Relaxed crystal structures

SrSmFeO4 (I4mm), relaxed in r2SCAN+U:
{"group": "I4mm", "cell": {"a": 3.841, "c": 12.397}, "sites": [["Fe", "2a", 0, 0, 0], ["Sm", "2a", 0, 0, 0.3562], ["Sr", "2a", 0, 0, 0.6396], ["O", "2a", 0, 0, 0.1699], ["O", "2a", 0, 0, 0.8287], ["O", "4b", 0, 0.5, 0.9855]]}

Sr2FeO3F (P4/mmm), relaxed in r2SCAN+U:
{"group": "P4/mmm", "cell": {"a": 3.85, "c": 13.477}, "sites": [["O", "1a", 0, 0, 0], ["Sr", "1c", 0.5, 0.5, 0], ["Fe", "2g", 0, 0, 0.1413], ["O", "4i", 0, 0.5, 0.1631], ["Sr", "2h", 0.5, 0.5, 0.2816], ["F", "2g", 0, 0, 0.3248], ["Sr", "1b", 0, 0, 0.5], ["O", "1d", 0.5, 0.5, 0.5]]}

Sr3Fe2SiO8 (Pmc21), relaxed in r2SCAN+U:
{"group": "Pmc2_1", "cell": {"a": 12.168, "b": 5.571, "c": 5.408}, "sites": [["Sr", "2a", 0, 0.7366, 0], ["Sr", "4c", 0.308, 0.7299, -0.0004], ["Fe", "4c", 0.1552, 0.2394, -0.0001], ["Si", "2b", 0.5, 0.1748, 0.0225], ["O", "2a", 0, 0.2077, -0.0003], ["O", "4c", 0.1906, -0.0005, 0.2494], ["O", "4c", 0.1657, 0.499, 0.2511], ["O", "4c", 0.3852, 0.3093, 0.9945], ["O", "2b", 0.5, 0.0507, 0.3112]]}

SrYFeO4 (Pmma), relaxed in r2SCAN+U:
{"group": "Pmma", "cell": {"a": 8.063, "b": 3.68, "c": 13.159}, "sites": [["Sr", "2a", 0, 0, 0], ["Sr", "2f", 0.25, 0.5, 0.4895], ["Y", "4i", 0.019, 0, 0.2911], ["Fe", "2f", 0.25, 0.5, 0.1333], ["Fe", "2f", 0.25, 0.5, 0.8423], ["O", "2f", 0.25, 0.5, -0.0104], ["O", "4j", 0.0031, 0.5, 0.1513], ["O", "2e", 0.25, 0, 0.1689], ["O", "2e", 0.25, 0, 0.7968], ["O", "4j", 0.9562, 0.5, 0.3719], ["O", "2e", 0.25, 0, 0.3767]]}

SrLaFeO4 (P4/mmm), relaxed in r2SCAN+U:
{"group": "P4/mmm", "cell": {"a": 3.855, "c": 13.065}, "sites": [["O", "1a", 0, 0, 0], ["Sr", "1c", 0.5, 0.5, 0], ["Fe", "2g", 0, 0, 0.1497], ["O", "4i", 0, 0.5, 0.1654], ["La", "2h", 0.5, 0.5, 0.2908], ["O", "2g", 0, 0, 0.3195], ["Sr", "1b", 0, 0, 0.5], ["O", "1d", 0.5, 0.5, 0.5]]}
